Relaxed surfaces of LiB3N (P-3m1)

Miller indices refer to the conventional cell with roughly a = 4.2 Å, c = 4.9 Å. A slab's termination, or an adsorbate's site, needn't be the most stable one. Unless it was free, the lattice is the bulk crystal's, which may come from another functional.

A (0001) slab (18 B, 6 Li and 6 N atoms), relaxed in r2SCAN:
30
Lattice="4.1811 0 0 -2.0906 3.621 0 0 0 28.2592" pbc="T T F"
Li 0 2.414 7.129
N 2.091 1.207 7.632
B 0.858 0.496 8.159
B 3.323 0.496 8.159
B 2.091 2.63 8.159
B 0 0.986 9.651
B -1.237 3.128 9.651
B 1.237 3.128 9.651
N 0 2.414 10.193
Li 2.091 1.207 10.798
Li 0 2.414 12.237
N 2.091 1.207 12.84
B 0.856 0.494 13.388
B 3.325 0.494 13.388
B 2.091 2.633 13.388
B 0 0.988 14.872
B -1.235 3.127 14.872
B 1.235 3.127 14.872
N 0 2.414 15.419
Li 2.091 1.207 16.022
Li 0 2.414 17.461
N 2.091 1.207 18.066
B 0.854 0.493 18.608
B 3.328 0.493 18.608
B 2.091 2.635 18.608
B 0 0.991 20.101
B -1.232 3.125 20.101
B 1.232 3.125 20.101
N 0 2.414 20.627
Li 2.091 1.207 21.131
